Relaxed structures from a DFT study of CHCHCH adsorbed on Hf/N-terminated HfN(100)

They can include metastable forms and reference structures, such as a clean host or a free molecule. Learned potentials proposed many of the starting structures, and made any amorphous part.

A slab (C3H3Hf40N40), relaxed in rev-vdW-DF2 with the first 40 atoms held:
86
Lattice="10.1277 0 0 0 10.1277 0 0 0 22.5" pbc="T T F"
N 0.01 0 6
Hf 5.074 0 6
N 3.048 1.013 6
Hf 8.112 1.013 6
Hf 1.023 2.026 6
N 6.087 2.026 6
Hf 4.061 3.038 6
N 9.125 3.038 6
N 2.035 4.051 6
Hf 7.099 4.051 6
Hf 0.01 5.064 6
N 5.074 5.064 6
Hf 3.048 6.077 6
N 8.112 6.077 6
N 1.023 7.089 6
Hf 6.087 7.089 6
N 4.061 8.102 6
Hf 9.125 8.102 6
Hf 2.035 9.115 6
N 7.099 9.115 6
Hf 0.01 0 8.265
N 5.074 0 8.265
Hf 3.048 1.013 8.265
N 8.112 1.013 8.265
N 1.023 2.026 8.265
Hf 6.087 2.026 8.265
N 4.061 3.038 8.265
Hf 9.125 3.038 8.265
Hf 2.035 4.051 8.265
N 7.099 4.051 8.265
N 0.01 5.064 8.265
Hf 5.074 5.064 8.265
N 3.048 6.077 8.265
Hf 8.112 6.077 8.265
Hf 1.023 7.089 8.265
N 6.087 7.089 8.265
Hf 4.061 8.102 8.265
N 9.125 8.102 8.265
N 2.035 9.115 8.265
Hf 7.099 9.115 8.265
N 3.07 1.011 10.544
Hf 8.106 0.988 10.519
Hf 1.04 2.038 10.529
Hf 4.071 3.052 10.534
Hf 7.095 4.09 10.527
Hf 10.111 5.08 10.537
Hf 3.07 6.057 10.518
Hf 6.105 7.079 10.496
Hf 9.082 8.081 10.523
Hf 2.029 9.127 10.517
Hf 5.095 10.115 10.516
N 6.09 2.029 10.573
N 9.123 3.034 10.58
N 2.03 4.064 10.564
N 5.079 5.066 10.604
N 8.109 6.076 10.646
N 1.026 7.094 10.575
N 4.055 8.101 10.561
N 7.097 9.108 10.6
N 0.001 10.123 10.554
N 5.998 7.134 12.623
Hf 0.038 0.016 12.695
Hf 3.037 1.016 12.694
Hf 6.086 2.001 12.711
Hf 9.143 3.042 12.714
N 7.134 3.95 12.719
Hf 2.054 4.038 12.717
Hf 1.023 7.091 12.711
Hf 4.037 8.121 12.698
N 9.215 8.131 12.711
N 8.112 0.994 12.832
N 3.057 6.077 12.839
N 5.081 10.118 12.84
N 1.026 2.037 12.871
N 4.085 3.054 12.854
Hf 5.122 5.11 12.942
N 10.104 5.084 12.86
Hf 7.097 9.042 12.939
N 2.031 9.111 12.852
Hf 8.009 6.125 13.065
C 6.353 5.532 14.794
C 7.492 7.81 14.795
H 6.473 4.598 15.379
C 7.081 6.591 15.4
H 8.312 8.272 15.38
H 7.537 6.363 16.379

A slab (C3H3Hf40N40), relaxed in rev-vdW-DF2 with the first 40 atoms held:
86
Lattice="10.1277 0 0 0 10.1277 0 0 0 22.5" pbc="T T F"
N 0.01 0 6
Hf 5.074 0 6
N 3.048 1.013 6
Hf 8.112 1.013 6
Hf 1.023 2.026 6
N 6.087 2.026 6
Hf 4.061 3.038 6
N 9.125 3.038 6
N 2.035 4.051 6
Hf 7.099 4.051 6
Hf 0.01 5.064 6
N 5.074 5.064 6
Hf 3.048 6.077 6
N 8.112 6.077 6
N 1.023 7.089 6
Hf 6.087 7.089 6
N 4.061 8.102 6
Hf 9.125 8.102 6
Hf 2.035 9.115 6
N 7.099 9.115 6
Hf 0.01 0 8.265
N 5.074 0 8.265
Hf 3.048 1.013 8.265
N 8.112 1.013 8.265
N 1.023 2.026 8.265
Hf 6.087 2.026 8.265
N 4.061 3.038 8.265
Hf 9.125 3.038 8.265
Hf 2.035 4.051 8.265
N 7.099 4.051 8.265
N 0.01 5.064 8.265
Hf 5.074 5.064 8.265
N 3.048 6.077 8.265
Hf 8.112 6.077 8.265
Hf 1.023 7.089 8.265
N 6.087 7.089 8.265
Hf 4.061 8.102 8.265
N 9.125 8.102 8.265
N 2.035 9.115 8.265
Hf 7.099 9.115 8.265
Hf 8.11 0.984 10.508
Hf 1.024 2.005 10.523
Hf 4.061 3.036 10.543
Hf 7.1 4.073 10.523
Hf 0.003 5.089 10.507
Hf 3.048 6.081 10.533
Hf 6.118 7.101 10.538
Hf 9.11 8.097 10.465
Hf 2.009 9.105 10.538
Hf 5.08 10.122 10.532
N 0.001 -0.001 10.611
N 3.042 0.999 10.567
N 6.099 2.026 10.565
N 9.125 3.036 10.573
N 2.023 4.052 10.563
N 5.08 5.076 10.569
N 8.117 6.073 10.597
N 1.023 7.083 10.614
N 4.062 8.103 10.588
N 7.094 9.118 10.6
N 9.122 8.1 12.523
Hf 3.032 1.02 12.72
N 8.084 1.09 12.735
Hf 6.06 2.027 12.705
Hf 9.126 3.035 12.702
Hf 2.058 4.047 12.703
N 0.039 4.986 12.733
Hf 5.087 5.057 12.721
Hf 4.061 8.103 12.736
N 1.003 2.006 12.846
N 7.115 4.069 12.838
N 4.062 3.038 12.881
N 3.036 6.082 12.857
Hf 8.197 6.118 12.945
Hf 0.951 7.079 12.892
N 6.115 7.102 12.865
N 2.014 9.102 12.86
Hf 7.184 9.139 12.948
N 5.085 10.12 12.855
Hf 10.073 10.078 12.888
C 9.466 6.849 14.743
C 8.644 9.306 14.743
C 9.329 8.169 15.274
H 8.619 0.027 15.455
H 9.952 6.154 15.456
H 9.802 8.328 16.263
